Relaxed structures: P63/mmc Co(10-11) on Cmc21 Si2N2O(010)

4 cells of Co(10-11) on 1 of Si2N2O(010), with [1-210] along [001]; the film is strained by −1.7% and −2.2% in the plane and +2.1% along its normal. The learned potential PET-MAD placed the film on the substrate, for up to three pairs of terminations. DFT then relaxed up to 6 Å on each side of the interface, with the rest of the substrate held and the rest of the film rigid, and the same atoms of each slab alone.

The interface (Co56N28O14Si28), relaxed in r2SCAN+rVV10:
126
Lattice="4.8488 0 0 0 8.8743 0 0 0 44.8" pbc="T T F"
N 3.146 2.575 6.907
O 0.42 4.437 6.892
N 3.148 6.303 6.903
Si 4.65 2.983 7.263
Si 4.651 5.891 7.263
O 2.526 0.001 7.8
Si 2.441 1.605 8.071
Si 2.442 7.27 8.069
N 0.771 2.058 8.287
N 0.772 6.817 8.285
N 3.169 1.896 9.655
N 3.17 6.978 9.655
Si 4.847 1.571 9.783
Si 4.848 7.303 9.78
O 0.305 0 10.024
O 2.665 4.436 10.525
Si 2.427 2.857 10.868
Si 2.427 6.016 10.868
N 0.75 2.496 11.025
N 0.751 6.38 11.025
N 3.174 2.507 12.386
N 3.174 6.367 12.386
Si 4.848 2.869 12.533
Si 4.848 6.005 12.533
O 0.255 4.437 12.874
O 2.679 0 13.277
Si 2.423 1.568 13.618
Si 2.423 7.306 13.618
N 0.749 1.93 13.765
N 0.749 6.944 13.765
N 3.174 1.93 15.13
N 3.174 6.944 15.13
Si 4.848 1.568 15.278
Si 4.848 7.306 15.278
O 0.255 0 15.618
O 2.679 4.437 16.022
Si 2.423 2.869 16.362
Si 2.423 6.005 16.362
N 0.749 2.507 16.51
N 0.749 6.367 16.51
N 3.174 2.507 17.875
N 3.174 6.367 17.875
Si 4.848 2.869 18.023
Si 4.848 6.005 18.023
O 0.255 4.437 18.363
O 2.679 0 18.767
Si 2.423 1.568 19.107
Si 2.423 7.306 19.107
N 0.749 1.93 19.255
N 0.749 6.944 19.255
N 3.175 1.914 20.622
N 3.172 6.959 20.621
Si 0.002 1.563 20.773
Si 0 7.305 20.769
O 0.271 8.871 21.123
O 2.695 4.434 21.432
Si 2.429 2.887 21.826
Si 2.424 5.984 21.827
N 0.745 2.544 21.996
N 0.739 6.31 21.974
N 3.177 2.577 23.356
N 3.165 6.287 23.357
Si 0.008 2.868 23.529
Si 4.848 6.04 23.515
O 2.57 8.864 23.607
O 0.304 4.452 24.002
Si 2.427 1.417 24.421
Si 2.428 7.432 24.459
N 0.735 7.107 24.63
N 0.735 1.846 24.72
Co 0.31 8.799 25.909
Co 0.055 4.421 26.255
Co 4.098 2.089 26.397
Co 2.518 4.483 26.396
Co 2.851 0.087 26.454
Co 1.669 2.175 26.515
Co 0.896 6.588 26.525
Co 3.301 6.696 26.551
Co 3.286 3.414 28.233
Co 4.319 7.955 28.231
Co 0.833 3.5 28.265
Co 1.828 7.915 28.273
Co 0.644 1.112 28.375
Co 4.421 5.529 28.387
Co 3.065 1.119 28.547
Co 1.996 5.555 28.462
Co 0.697 6.909 30.124
Co 3.142 6.914 30.127
Co 1.946 2.485 30.155
Co 4.394 2.49 30.156
Co 1.911 0.105 30.424
Co 4.339 0.117 30.41
Co 3.16 4.549 30.394
Co 0.731 4.569 30.411
Co 0.718 1.523 32.034
Co 3.143 1.523 32.034
Co 1.93 5.96 32.034
Co 4.355 5.96 32.034
Co 1.93 3.578 32.355
Co 4.355 3.578 32.355
Co 0.718 8.015 32.355
Co 3.143 8.015 32.355
Co 1.93 0.54 33.959
Co 4.355 0.54 33.959
Co 0.718 4.977 33.959
Co 3.143 4.977 33.959
Co 0.718 2.595 34.28
Co 3.143 2.595 34.28
Co 1.93 7.032 34.28
Co 4.355 7.032 34.28
Co 1.93 3.994 35.883
Co 4.355 3.994 35.883
Co 0.718 8.431 35.883
Co 3.143 8.431 35.883
Co 1.93 1.611 36.204
Co 4.355 1.611 36.204
Co 0.718 6.048 36.204
Co 3.143 6.048 36.204
Co 0.718 3.01 37.808
Co 3.143 3.01 37.808
Co 1.93 7.447 37.808
Co 4.355 7.447 37.808
Co 0.718 0.628 38.129
Co 3.143 0.628 38.129
Co 1.93 5.065 38.129
Co 4.355 5.065 38.129

The strained slab of P63/mmc Co(10-11) alone (Co56), relaxed in r2SCAN+rVV10:
56
Lattice="4.8488 0 0 0 8.8743 0 0 0 25.6" pbc="T T F"
Co 1.916 4.397 6.913
Co 4.34 4.397 6.913
Co 0.704 8.834 6.913
Co 3.128 8.834 6.913
Co 1.916 2.083 7.224
Co 4.34 2.083 7.224
Co 0.704 6.52 7.224
Co 3.128 6.52 7.224
Co 0.704 3.438 8.821
Co 3.128 3.438 8.821
Co 1.916 7.875 8.821
Co 4.34 7.875 8.821
Co 0.704 1.073 9.119
Co 3.128 1.073 9.119
Co 1.916 5.51 9.119
Co 4.34 5.51 9.119
Co 1.916 2.453 10.73
Co 4.34 2.453 10.73
Co 0.704 6.89 10.73
Co 3.128 6.89 10.73
Co 1.916 0.098 11.04
Co 4.34 0.098 11.04
Co 0.704 4.535 11.04
Co 3.128 4.535 11.04
Co 0.704 1.488 12.64
Co 3.128 1.488 12.64
Co 1.916 5.925 12.64
Co 4.34 5.925 12.64
Co 1.916 3.542 12.96
Co 4.34 3.542 12.96
Co 0.704 7.979 12.96
Co 3.128 7.979 12.96
Co 1.916 0.504 14.564
Co 4.34 0.504 14.564
Co 0.704 4.941 14.564
Co 3.128 4.941 14.564
Co 0.704 2.559 14.885
Co 3.128 2.559 14.885
Co 1.916 6.996 14.885
Co 4.34 6.996 14.885
Co 1.916 3.958 16.489
Co 4.34 3.958 16.489
Co 0.704 8.395 16.489
Co 3.128 8.395 16.489
Co 1.916 1.575 16.81
Co 4.34 1.575 16.81
Co 0.704 6.013 16.81
Co 3.128 6.013 16.81
Co 0.704 2.975 18.414
Co 3.128 2.975 18.414
Co 1.916 7.412 18.414
Co 4.34 7.412 18.414
Co 0.704 0.592 18.735
Co 3.128 0.592 18.735
Co 1.916 5.029 18.735
Co 4.34 5.029 18.735

The interface (Co56N28O14Si28), relaxed in r2SCAN+rVV10:
126
Lattice="4.8488 0 0 0 8.8743 0 0 0 46.08" pbc="T T F"
O 2.941 0.002 6.963
N 0.738 1.727 7.506
N 0.739 7.149 7.507
Si 2.283 1.341 7.637
Si 2.285 7.535 7.633
N 3.2 1.956 8.88
N 3.2 6.92 8.879
Si 0.031 1.547 9.014
Si 0.031 7.331 9.015
O 0.117 0.002 9.575
O 2.716 4.438 9.767
Si 2.417 2.892 10.121
Si 2.416 5.984 10.121
N 0.75 2.534 10.248
N 0.75 6.344 10.249
N 3.174 2.513 11.618
N 3.175 6.363 11.617
Si 0 2.872 11.762
Si 0 6.002 11.763
O 0.246 4.437 12.119
O 2.679 0 12.503
Si 2.423 1.568 12.844
Si 2.423 7.306 12.844
N 0.749 1.93 12.991
N 0.749 6.944 12.991
N 3.174 1.93 14.356
N 3.174 6.944 14.356
Si 4.848 1.568 14.504
Si 4.848 7.306 14.504
O 0.255 0 14.844
O 2.679 4.437 15.248
Si 2.423 2.869 15.589
Si 2.423 6.005 15.589
N 0.749 2.507 15.736
N 0.749 6.367 15.736
N 3.174 2.507 17.101
N 3.174 6.367 17.101
Si 4.848 2.869 17.249
Si 4.848 6.005 17.249
O 0.255 4.437 17.589
O 2.679 0 17.993
Si 2.423 1.568 18.333
Si 2.423 7.306 18.333
N 0.749 1.93 18.481
N 0.749 6.944 18.481
N 3.174 1.93 19.846
N 3.174 6.944 19.846
Si 4.848 1.568 19.993
Si 4.848 7.306 19.993
O 0.254 0.001 20.337
O 2.689 4.454 20.752
Si 2.432 2.881 21.074
Si 2.423 6.021 21.101
N 0.757 2.521 21.207
N 0.746 6.376 21.228
N 3.192 2.51 22.579
N 3.162 6.373 22.636
Si 0.006 2.896 22.711
Si 4.835 6.008 22.73
O 0.25 4.454 23.053
O 2.579 8.871 23.406
Si 2.432 1.57 23.808
Si 2.417 7.321 23.887
N 0.788 2.034 23.957
N 0.745 6.898 23.978
N 3.21 1.826 25.303
Si 4.844 7.363 25.431
Si 0.043 1.677 25.454
N 3.136 7.129 25.459
O 0.463 0.063 25.613
Co 2.806 2.184 27.077
Co 1.58 6.682 27.131
Co 3.899 6.458 27.3
Co 0.582 2.375 27.52
Co 1.633 4.438 27.646
Co 4.023 4.195 27.728
Co 2.813 8.741 27.674
Co 0.396 8.824 27.654
Co 4.003 1.302 29.211
Co 0.374 5.694 29.236
Co 1.618 1.24 29.278
Co 2.791 5.723 29.28
Co 2.764 3.341 29.55
Co 1.572 7.759 29.508
Co 4.013 7.793 29.508
Co 0.362 3.374 29.672
Co 0.376 0.279 31.144
Co 2.812 0.277 31.146
Co 1.583 4.74 31.185
Co 3.994 4.73 31.183
Co 1.581 2.367 31.504
Co 3.994 2.355 31.491
Co 0.363 6.812 31.467
Co 2.79 6.827 31.466
Co 0.365 3.767 33.079
Co 2.789 3.767 33.079
Co 1.577 8.204 33.079
Co 4.002 8.204 33.079
Co 0.365 1.385 33.4
Co 2.789 1.385 33.4
Co 1.577 5.822 33.4
Co 4.002 5.822 33.4
Co 1.577 2.784 35.004
Co 4.002 2.784 35.004
Co 0.365 7.221 35.004
Co 2.789 7.221 35.004
Co 1.577 0.401 35.324
Co 4.002 0.401 35.324
Co 0.365 4.839 35.324
Co 2.789 4.839 35.324
Co 0.365 1.8 36.928
Co 2.789 1.8 36.928
Co 1.577 6.238 36.928
Co 4.002 6.238 36.928
Co 1.577 3.855 37.249
Co 4.002 3.855 37.249
Co 0.365 8.292 37.249
Co 2.789 8.292 37.249
Co 1.577 0.817 38.853
Co 4.002 0.817 38.853
Co 0.365 5.254 38.853
Co 2.789 5.254 38.853
Co 0.365 2.872 39.174
Co 2.789 2.872 39.174
Co 1.577 7.309 39.174
Co 4.002 7.309 39.174
